Relaxed structures: Fm-3m Cu(111) on F-43m CuI(111)B

12 cells of Cu(111) on 4 of CuI(111)B, with [11-2] along [10-1]; the film is strained by −3.2% and −3.2% in the plane and +1.9% along its normal. The learned potential PET-MAD placed the film on the substrate, for up to three pairs of terminations. DFT then relaxed up to 6 Å on each side of the interface, with the rest of the substrate held and the rest of the film rigid, and the same atoms of each slab alone.

The interface (Cu100I28), relaxed in r2SCAN+rVV10:
128
Lattice="8.4643 0 0 4.2321 7.3303 0 0 0 50.4" pbc="T T F"
I 8.477 0.354 6.98
Cu 8.45 0.759 9.398
I 4.232 5.561 10.282
I 8.468 5.685 10.34
I 2.073 1.968 10.426
I 6.387 1.98 10.436
Cu 10.565 4.437 11.247
Cu 4.234 0.78 11.272
Cu 6.373 4.451 11.272
Cu 4.234 4.812 12.741
Cu 8.47 4.799 12.793
Cu 2.168 1.164 12.856
Cu 6.297 1.161 12.859
I 4.232 2.443 13.893
I 8.464 2.443 13.893
I 6.348 6.109 13.893
I 10.58 6.109 13.893
Cu 4.232 2.443 16.485
Cu 8.464 2.443 16.485
Cu 6.348 6.109 16.485
Cu 10.58 6.109 16.485
I 0 0 17.349
I 4.232 0 17.349
I 2.116 3.665 17.349
I 6.348 3.665 17.349
Cu 0 0 19.94
Cu 4.232 0 19.94
Cu 2.116 3.665 19.94
Cu 6.348 3.665 19.94
I 2.116 1.222 20.804
I 6.348 1.222 20.804
I 4.232 4.887 20.804
I 8.464 4.887 20.804
Cu 2.116 1.222 23.396
Cu 6.348 1.222 23.396
Cu 4.232 4.887 23.396
Cu 8.464 4.887 23.396
I 4.232 2.443 24.26
I 8.464 2.443 24.26
I 6.348 6.109 24.26
I 10.58 6.109 24.26
Cu 4.263 2.397 26.847
Cu 8.49 2.502 26.846
Cu 6.287 6.116 26.846
Cu 10.579 6.108 26.908
I 6.345 3.674 27.629
I 8.467 0.073 27.689
I 2.166 3.623 27.705
I 8.399 7.306 27.698
I 6.127 1.161 30.618
I 8.644 4.784 30.622
I 4.216 5.132 30.622
Cu 1.357 0.028 31.027
Cu 3.515 1.132 31.021
Cu 1.466 2.474 31.018
Cu 6.336 3.704 31.068
Cu 2.802 0.001 33.099
Cu 7.054 0.005 33.101
Cu 4.932 1.21 33.119
Cu 9.171 1.232 33.086
Cu 2.821 2.43 33.084
Cu 7.057 2.446 33.135
Cu 4.928 3.652 33.149
Cu 9.169 3.668 33.111
Cu 2.818 4.878 33.097
Cu 7.045 4.895 33.147
Cu 4.931 6.107 33.121
Cu 9.156 6.107 33.094
Cu 2.119 1.204 35.231
Cu 6.353 1.202 35.217
Cu 4.233 2.417 35.185
Cu 8.474 2.423 35.182
Cu 2.126 3.644 35.17
Cu 6.351 3.648 35.196
Cu 4.231 4.87 35.221
Cu 8.473 4.867 35.215
Cu 6.347 6.096 35.19
Cu 10.583 6.092 35.152
Cu 4.235 7.315 35.17
Cu 8.464 7.308 35.171
Cu 3.545 1.181 37.285
Cu 7.777 1.186 37.282
Cu 1.424 2.412 37.29
Cu 5.656 2.407 37.288
Cu 3.538 3.624 37.284
Cu 7.771 3.626 37.284
Cu 5.659 4.851 37.288
Cu 9.896 4.854 37.276
Cu 3.535 6.075 37.282
Cu 7.771 6.072 37.282
Cu 5.651 7.29 37.287
Cu 9.885 7.287 37.278
Cu 0.736 1.155 39.38
Cu 4.968 1.155 39.38
Cu 2.852 2.377 39.38
Cu 7.084 2.377 39.38
Cu 4.968 3.598 39.38
Cu 9.2 3.598 39.38
Cu 2.852 4.82 39.38
Cu 7.084 4.82 39.38
Cu 4.968 6.042 39.38
Cu 9.2 6.042 39.38
Cu 7.084 7.263 39.38
Cu 11.316 7.263 39.38
Cu 2.144 1.148 41.448
Cu 6.376 1.148 41.448
Cu 4.26 2.37 41.448
Cu 8.492 2.37 41.448
Cu 2.144 3.592 41.448
Cu 6.376 3.592 41.448
Cu 4.26 4.814 41.448
Cu 8.492 4.814 41.448
Cu 6.376 6.035 41.448
Cu 10.608 6.035 41.448
Cu 4.26 7.257 41.448
Cu 8.492 7.257 41.448
Cu 3.555 1.148 43.523
Cu 7.788 1.148 43.523
Cu 1.439 2.37 43.523
Cu 5.671 2.37 43.523
Cu 3.555 3.591 43.523
Cu 7.788 3.591 43.523
Cu 5.671 4.813 43.523
Cu 9.904 4.813 43.523
Cu 3.555 6.035 43.523
Cu 7.788 6.035 43.523
Cu 5.671 7.257 43.523
Cu 9.904 7.257 43.523

The strained slab of Fm-3m Cu(111) alone (Cu72), relaxed in r2SCAN+rVV10:
72
Lattice="8.4643 0 0 4.2321 7.3303 0 0 0 24" pbc="T T F"
Cu 2.801 0.033 6.748
Cu 7.033 0.033 6.748
Cu 4.917 1.255 6.748
Cu 9.149 1.255 6.748
Cu 2.8 2.476 6.748
Cu 7.033 2.476 6.748
Cu 4.917 3.698 6.748
Cu 9.149 3.698 6.748
Cu 7.033 4.92 6.748
Cu 11.265 4.92 6.748
Cu 4.917 6.142 6.748
Cu 9.149 6.142 6.748
Cu 4.221 0.016 8.842
Cu 8.453 0.016 8.841
Cu 2.105 1.238 8.842
Cu 6.337 1.238 8.842
Cu 4.221 2.459 8.842
Cu 8.453 2.459 8.842
Cu 6.337 3.681 8.841
Cu 10.57 3.681 8.842
Cu 4.221 4.903 8.842
Cu 8.453 4.903 8.842
Cu 6.337 6.124 8.841
Cu 10.569 6.124 8.841
Cu 1.407 0.002 10.935
Cu 5.639 0.002 10.935
Cu 3.523 1.224 10.935
Cu 7.756 1.224 10.935
Cu 5.639 2.446 10.935
Cu 9.872 2.446 10.935
Cu 3.523 3.667 10.935
Cu 7.755 3.667 10.935
Cu 5.64 4.889 10.935
Cu 9.872 4.889 10.934
Cu 7.756 6.111 10.935
Cu 11.988 6.111 10.935
Cu 0.713 1.206 13.036
Cu 4.945 1.206 13.036
Cu 2.829 2.428 13.036
Cu 7.061 2.428 13.036
Cu 4.945 3.65 13.036
Cu 9.177 3.65 13.036
Cu 2.829 4.871 13.036
Cu 7.061 4.871 13.036
Cu 4.945 6.093 13.036
Cu 9.177 6.093 13.036
Cu 7.061 7.315 13.036
Cu 11.293 7.315 13.036
Cu 2.121 1.2 15.104
Cu 6.353 1.2 15.104
Cu 4.237 2.421 15.104
Cu 8.469 2.421 15.104
Cu 2.121 3.643 15.104
Cu 6.353 3.643 15.104
Cu 4.237 4.865 15.104
Cu 8.469 4.865 15.104
Cu 6.353 6.086 15.104
Cu 10.585 6.086 15.104
Cu 4.237 7.308 15.104
Cu 8.469 7.308 15.104
Cu 3.533 1.199 17.178
Cu 7.765 1.199 17.178
Cu 1.417 2.421 17.178
Cu 5.649 2.421 17.178
Cu 3.533 3.643 17.178
Cu 7.765 3.643 17.178
Cu 5.649 4.864 17.178
Cu 9.881 4.864 17.178
Cu 3.533 6.086 17.178
Cu 7.765 6.086 17.178
Cu 5.649 7.308 17.178
Cu 9.881 7.308 17.178

The interface (Cu100I28), relaxed in r2SCAN+rVV10:
128
Lattice="8.4643 0 0 4.2321 7.3303 0 0 0 48" pbc="T T F"
I 8.103 0.19 6.902
I 3.913 0.257 6.866
I 10.431 3.732 6.894
I 5.96 3.794 6.861
Cu 8.178 2.758 7.491
Cu 10.143 6.17 7.498
Cu 6.053 6.266 7.455
Cu 6.456 3.603 9.346
Cu 10.546 3.689 9.437
Cu 4.387 7.247 9.413
Cu 8.577 7.266 9.351
I 2.175 1.228 10.421
I 6.403 1.192 10.418
I 4.257 4.837 10.419
I 8.447 4.895 10.433
Cu 2.116 1.222 13.004
Cu 6.348 1.222 13.004
Cu 4.232 4.887 13.004
Cu 8.464 4.887 13.004
I 4.232 2.443 13.867
I 8.464 2.443 13.867
I 6.348 6.109 13.867
I 10.58 6.109 13.867
Cu 4.232 2.443 16.459
Cu 8.464 2.443 16.459
Cu 6.348 6.109 16.459
Cu 10.58 6.109 16.459
I 0 0 17.323
I 4.232 0 17.323
I 2.116 3.665 17.323
I 6.348 3.665 17.323
Cu 0 0 19.915
Cu 4.232 0 19.915
Cu 2.116 3.665 19.915
Cu 6.348 3.665 19.915
I 2.116 1.222 20.779
I 6.348 1.222 20.779
I 4.232 4.887 20.779
I 8.464 4.887 20.779
Cu 2.116 1.222 23.37
Cu 6.348 1.222 23.37
Cu 4.232 4.887 23.37
Cu 8.464 4.887 23.37
I 4.223 2.438 24.232
I 8.471 2.452 24.184
I 6.35 6.109 24.196
I 10.568 6.102 24.22
Cu 8.644 2.6 26.744
Cu 4.2 2.402 26.823
Cu 6.37 6.14 26.761
Cu 10.503 6.103 26.81
I 8.393 0.106 27.507
I 6.381 3.606 27.58
I 2.189 3.716 27.806
I 8.443 7.328 27.772
Cu 5.402 5.662 28.976
Cu 0.107 0.025 30.705
Cu 4.333 0.06 30.711
Cu 2.192 3.711 30.71
Cu 6.415 3.758 30.671
Cu 2.193 1.273 30.819
Cu 6.444 1.288 30.785
Cu 4.314 2.492 30.808
Cu 8.537 2.498 30.786
Cu 8.559 4.946 30.818
Cu 10.676 6.171 30.812
Cu 4.298 4.923 30.927
Cu 6.472 6.179 30.976
Cu 7.865 1.244 32.84
Cu 5.744 2.487 32.845
Cu 7.846 3.703 32.846
Cu 1.501 0.041 32.941
Cu 5.745 0.038 32.858
Cu 3.626 1.237 32.861
Cu 1.504 2.479 32.861
Cu 3.613 3.681 32.904
Cu 9.991 4.912 32.862
Cu 3.629 6.149 32.923
Cu 7.884 6.144 32.928
Cu 5.748 4.904 32.959
Cu 7.162 2.457 34.941
Cu 2.933 0.014 34.995
Cu 7.16 0.023 34.975
Cu 0.807 1.246 34.982
Cu 5.048 1.234 34.953
Cu 2.925 2.447 34.969
Cu 5.042 3.663 34.989
Cu 9.278 3.678 34.954
Cu 2.931 4.897 34.986
Cu 7.175 4.895 34.994
Cu 5.047 6.121 35.005
Cu 9.293 6.122 34.975
Cu 2.242 1.206 37.075
Cu 6.474 1.206 37.075
Cu 4.358 2.428 37.075
Cu 8.59 2.428 37.075
Cu 2.242 3.65 37.075
Cu 6.474 3.65 37.075
Cu 4.358 4.871 37.075
Cu 8.59 4.871 37.075
Cu 6.474 6.093 37.075
Cu 10.706 6.093 37.075
Cu 4.358 7.315 37.075
Cu 8.59 7.315 37.075
Cu 3.65 1.2 39.144
Cu 7.882 1.2 39.144
Cu 1.534 2.421 39.144
Cu 5.766 2.421 39.144
Cu 3.65 3.643 39.144
Cu 7.882 3.643 39.144
Cu 5.766 4.865 39.144
Cu 9.998 4.865 39.144
Cu 3.65 6.086 39.144
Cu 7.882 6.086 39.144
Cu 5.766 7.308 39.144
Cu 9.998 7.308 39.144
Cu 0.829 1.199 41.218
Cu 5.062 1.199 41.218
Cu 2.946 2.421 41.218
Cu 7.178 2.421 41.218
Cu 5.062 3.643 41.218
Cu 9.294 3.643 41.218
Cu 2.946 4.864 41.218
Cu 7.178 4.864 41.218
Cu 5.062 6.086 41.218
Cu 9.294 6.086 41.218
Cu 7.178 7.308 41.218
Cu 11.41 7.308 41.218
